Relaxed crystal structures

Sc2Ni3Sn2 (P-4m2), relaxed in r2SCAN:
{"group": "P-4m2", "cell": {"a": 4.342, "c": 6.219}, "sites": [["Sc", "2g", 0, 0.5, 0.2381], ["Sn", "2g", 0, 0.5, 0.7511], ["Ni", "1b", 0.5, 0.5, 0], ["Ni", "1c", 0.5, 0.5, 0.5], ["Ni", "1d", 0, 0, 0.5]]}

Sc2Ni3Sn2 (R3m), relaxed in r2SCAN:
{"group": "R3m", "cell": {"a": 4.364, "c": 21.286}, "sites": [["Sc", "3a", 0, 0, 0.997], ["Sc", "3a", 0, 0, 0.5055], ["Sn", "3a", 0, 0, 0.2504], ["Sn", "3a", 0, 0, 0.7536], ["Ni", "3a", 0, 0, 0.1237], ["Ni", "3a", 0, 0, 0.3781], ["Ni", "3a", 0, 0, 0.6289]]}

Sc3Ni4Sn3 (P3m1), relaxed in r2SCAN:
{"group": "P3m1", "cell": {"a": 4.362, "c": 10.586}, "sites": [["Sc", "1a", 0, 0, 0.005], ["Sc", "1c", "2/3", "1/3", 0.3231], ["Sc", "1b", "1/3", "2/3", 0.6494], ["Sn", "1a", 0, 0, 0.4885], ["Sn", "1c", "2/3", "1/3", 0.8318], ["Sn", "1b", "1/3", "2/3", 0.1632], ["Ni", "1a", 0, 0, 0.7433], ["Ni", "1a", 0, 0, 0.2447], ["Ni", "1c", "2/3", "1/3", 0.5829], ["Ni", "1b", "1/3", "2/3", 0.903]]}
